Relaxed structures: I41/a ZrGeO4(001) on P63/mmc InSe(0001)

3 cells of ZrGeO4(001) on 5 of InSe(0001), with [110] along [1-100]; the film is strained by +1.3% and −2.5% in the plane and +0.6% along its normal. The learned potential PET-MAD placed the film on the substrate, for up to three pairs of terminations. DFT then relaxed up to 6 Å on each side of the interface, with the rest of the substrate held and the rest of the film rigid, and the same atoms of each slab alone.

The interface (21 Ge, 30 In, 84 O, 30 Se and 21 Zr atoms), relaxed in r2SCAN+rVV10:
186
Lattice="0 6.9726 0 -10.0641 -3.4863 0 0 0 56" pbc="T T F"
Se -10.058 -1.156 6.681
Se -6.032 -1.156 6.681
Se -8.045 2.33 6.681
Se -4.019 2.33 6.681
Se -2.006 5.816 6.681
In -8.045 -2.317 7.95
In -10.058 1.17 7.95
In -6.033 1.17 7.95
In -2.007 1.17 7.95
In -4.02 4.656 7.95
In -8.051 -2.324 10.748
In -6.038 1.162 10.748
In -2.013 1.162 10.748
In -4.026 4.648 10.748
In 0 4.648 10.748
Se -6.038 -1.162 12.016
Se -8.051 2.324 12.016
Se -4.026 2.324 12.016
Se 0 2.324 12.016
Se -2.013 5.811 12.016
Se -8.051 -2.324 15.145
Se -6.038 1.162 15.145
Se -2.013 1.162 15.145
Se -4.026 4.648 15.145
Se 0 4.648 15.145
In -6.038 -1.162 16.412
In -8.051 2.324 16.412
In -4.026 2.324 16.412
In 0 2.324 16.412
In -2.013 5.811 16.412
In -6.038 -1.162 19.203
In -8.051 2.324 19.203
In -4.026 2.324 19.203
In 0 2.324 19.203
In -2.013 5.811 19.203
Se -8.051 -2.324 20.471
Se -6.038 1.162 20.471
Se -2.013 1.162 20.471
Se -4.026 4.648 20.471
Se 0 4.648 20.471
Se -6.038 -1.162 23.6
Se -8.051 2.324 23.6
Se -4.026 2.324 23.6
Se 0 2.324 23.6
Se -2.013 5.811 23.6
In -8.05 -2.33 24.867
In -10.061 1.165 24.86
In -6.041 1.164 24.874
In -2.019 1.162 24.856
In -4.022 4.648 24.866
In -2.033 1.147 27.634
In -10.06 1.158 27.635
In -8.05 -2.362 27.659
In -6.045 1.154 27.668
In -4.01 4.634 27.655
Se -6.028 -1.18 28.904
Se -8.063 2.292 28.944
Se -4.038 2.32 28.928
Se -0.017 2.314 28.861
Se -1.986 5.811 28.907
O -9.644 -2.813 31.605
O -3.147 0.418 31.605
O -9.854 0.453 31.607
O -6.287 0.718 31.605
O -6.502 3.893 31.605
O -2.935 4.173 31.605
Ge -4.718 0.561 32.389
Ge -8.072 4.038 32.391
Ge -1.364 4.048 32.391
Zr -8.07 0.569 32.58
Zr -1.364 0.553 32.582
Zr -4.719 4.039 32.578
O -7.845 -1.397 33.29
O -4.951 -0.971 33.295
O -4.484 2.085 33.309
O -8.3 2.519 33.319
O -1.586 2.516 33.298
O -1.141 5.571 33.313
O -9.432 0.375 34.33
O -2.726 0.374 34.33
O -6.708 0.742 34.33
O -0.002 0.741 34.33
O -6.081 3.861 34.329
O -3.357 4.227 34.329
Ge -9.75 -1.185 35.107
Ge -6.396 2.302 35.111
Ge -3.039 5.786 35.108
Zr -6.394 -1.185 35.161
Zr -9.749 2.301 35.166
Zr -3.042 2.301 35.164
O -8.278 -1.526 36.015
O -4.511 -0.846 36.017
O -4.924 1.962 36.02
O -7.865 2.64 36.024
O -1.157 2.642 36.018
O -1.57 5.448 36.021
O -9.968 -3.261 36.943
O -6.613 0.226 36.943
O -9.532 0.892 36.943
O -2.822 0.892 36.943
O -3.259 3.712 36.943
O -6.177 4.378 36.943
Zr -4.717 0.556 37.808
Zr -8.072 4.043 37.808
Zr -1.363 4.043 37.808
Ge -8.073 0.557 37.871
Ge -1.363 0.557 37.871
Ge -4.718 4.043 37.871
O -4.412 -1.39 38.698
O -8.383 -0.984 38.694
O -7.767 2.096 38.698
O -1.058 2.096 38.698
O -5.029 2.503 38.694
O -1.674 5.989 38.694
O -9.445 -3.133 39.595
O -6.09 0.353 39.595
O -10.06 0.761 39.596
O -3.351 0.761 39.596
O -2.735 3.839 39.595
O -6.705 4.247 39.596
Ge -6.394 -1.186 40.422
Ge -9.749 2.3 40.422
Ge -3.039 2.3 40.422
Zr -9.75 -1.185 40.483
Zr -6.395 2.301 40.483
Zr -3.04 5.788 40.483
O -4.935 -1.519 41.348
O -7.855 -0.854 41.348
O -8.289 1.967 41.348
O -1.58 1.967 41.348
O -4.5 2.633 41.348
O -1.145 6.119 41.348
O -9.532 -2.595 42.253
O -9.968 0.226 42.253
O -3.259 0.226 42.253
O -6.177 0.892 42.253
O -6.613 3.712 42.253
O -2.822 4.378 42.253
Zr -8.072 0.556 43.118
Zr -1.363 0.556 43.118
Zr -4.717 4.043 43.118
Ge -4.718 0.557 43.181
Ge -8.073 4.043 43.181
Ge -1.363 4.043 43.181
O -7.767 -1.39 44.008
O -5.029 -0.984 44.004
O -4.412 2.096 44.008
O -8.383 2.503 44.004
O -1.674 2.503 44.004
O -1.058 5.583 44.008
O -10.059 -2.731 44.918
O -9.445 0.36 44.919
O -2.736 0.36 44.919
O -6.704 0.755 44.918
O -6.09 3.847 44.919
O -3.349 4.242 44.918
Ge -9.75 -1.186 45.731
Ge -6.396 2.301 45.731
Ge -3.041 5.787 45.731
Zr -6.397 -1.186 45.796
Zr -9.752 2.3 45.796
Zr -3.042 2.3 45.796
O -8.273 -1.534 46.619
O -4.52 -0.839 46.618
O -4.918 1.953 46.619
O -7.875 2.647 46.618
O -1.166 2.647 46.618
O -1.563 5.439 46.619
O -9.964 -3.203 47.631
O -6.609 0.284 47.631
O -9.538 0.829 47.631
O -2.829 0.829 47.631
O -3.255 3.77 47.631
O -6.184 4.316 47.631
Zr -4.719 0.555 48.367
Zr -8.074 4.042 48.367
Zr -1.364 4.042 48.367
Ge -8.074 0.555 48.611
Ge -1.365 0.555 48.611
Ge -4.719 4.041 48.611
O -4.587 -1.304 49.321
O -8.208 -1.071 49.321
O -7.941 2.182 49.321
O -1.232 2.182 49.321
O -4.853 2.415 49.321
O -1.498 5.902 49.321

The strained slab of I41/a ZrGeO4(001) alone (21 Ge, 84 O and 21 Zr atoms), relaxed in r2SCAN+rVV10:
126
Lattice="0 6.9726 0 -10.0641 -3.4863 0 0 0 32" pbc="T T F"
O -9.646 -2.803 7.14
O -9.854 0.423 7.14
O -3.144 0.423 7.14
O -6.292 0.683 7.14
O -6.499 3.91 7.14
O -2.937 4.17 7.139
Ge -4.718 0.554 7.922
Ge -8.073 4.04 7.922
Ge -1.363 4.04 7.922
Zr -8.073 0.554 8.12
Zr -1.363 0.553 8.12
Zr -4.718 4.04 8.12
O -7.847 -1.406 8.841
O -4.944 -0.973 8.841
O -4.493 2.08 8.841
O -8.299 2.513 8.841
O -1.589 2.513 8.841
O -1.138 5.566 8.841
O -9.434 0.371 9.871
O -2.724 0.371 9.87
O -6.711 0.736 9.87
O -0.002 0.736 9.871
O -6.079 3.857 9.871
O -3.357 4.223 9.871
Ge -9.749 -1.19 10.647
Ge -6.394 2.296 10.647
Ge -3.039 5.783 10.647
Zr -6.394 -1.189 10.702
Zr -9.749 2.297 10.702
Zr -3.039 2.297 10.702
O -8.278 -1.529 11.558
O -4.51 -0.85 11.559
O -4.923 1.957 11.558
O -7.865 2.636 11.559
O -1.156 2.636 11.559
O -1.568 5.443 11.558
O -9.967 -3.265 12.482
O -6.612 0.221 12.482
O -9.531 0.887 12.482
O -2.821 0.887 12.482
O -3.257 3.707 12.482
O -6.176 4.373 12.482
Zr -4.716 0.552 13.347
Zr -8.071 4.038 13.347
Zr -1.361 4.038 13.347
Ge -8.071 0.552 13.411
Ge -1.362 0.552 13.411
Ge -4.717 4.038 13.411
O -4.411 -1.394 14.237
O -8.382 -0.988 14.233
O -7.766 2.092 14.237
O -1.056 2.092 14.237
O -5.028 2.498 14.233
O -1.673 5.985 14.233
O -9.444 -3.138 15.134
O -6.089 0.349 15.134
O -10.059 0.757 15.135
O -3.35 0.757 15.135
O -2.734 3.835 15.134
O -6.704 4.243 15.135
Zr -9.748 -1.189 16.022
Ge -6.393 -1.191 15.961
Ge -9.748 2.295 15.961
Zr -6.394 2.297 16.022
Ge -3.038 2.295 15.961
Zr -3.039 5.783 16.022
O -4.933 -1.524 16.888
O -7.853 -0.858 16.887
O -8.288 1.962 16.888
O -1.579 1.962 16.888
O -4.499 2.628 16.887
O -1.144 6.115 16.887
O -9.531 -2.599 17.792
O -9.967 0.221 17.792
O -3.257 0.221 17.792
O -6.176 0.887 17.792
O -6.612 3.707 17.792
O -2.821 4.373 17.792
Zr -8.071 0.552 18.657
Ge -4.717 0.552 18.72
Zr -1.361 0.552 18.657
Ge -8.071 4.038 18.72
Zr -4.716 4.038 18.657
Ge -1.362 4.038 18.72
O -7.766 -1.394 19.547
O -5.028 -0.988 19.543
O -4.411 2.092 19.547
O -8.382 2.498 19.543
O -1.673 2.498 19.543
O -1.056 5.578 19.547
O -10.057 -2.736 20.457
O -9.444 0.356 20.458
O -2.734 0.356 20.458
O -6.703 0.751 20.457
O -6.089 3.842 20.458
O -3.348 4.237 20.457
Ge -9.749 -1.19 21.27
Zr -6.396 -1.19 21.335
Zr -9.751 2.296 21.335
Ge -6.394 2.296 21.27
Zr -3.041 2.296 21.335
Ge -3.04 5.782 21.27
O -8.272 -1.538 22.159
O -4.519 -0.844 22.157
O -4.917 1.948 22.159
O -7.874 2.642 22.157
O -1.164 2.643 22.157
O -1.562 5.435 22.159
O -9.963 -3.207 23.17
O -6.608 0.279 23.17
O -9.537 0.825 23.171
O -2.828 0.825 23.171
O -3.253 3.765 23.17
O -6.182 4.311 23.171
Zr -4.718 0.551 23.906
Zr -8.072 4.037 23.906
Zr -1.363 4.037 23.906
Ge -8.073 0.55 24.15
Ge -1.363 0.55 24.15
Ge -4.718 4.037 24.15
O -4.586 -1.309 24.86
O -8.207 -1.075 24.86
O -7.94 2.178 24.86
O -1.231 2.178 24.86
O -4.852 2.411 24.86
O -1.497 5.897 24.86
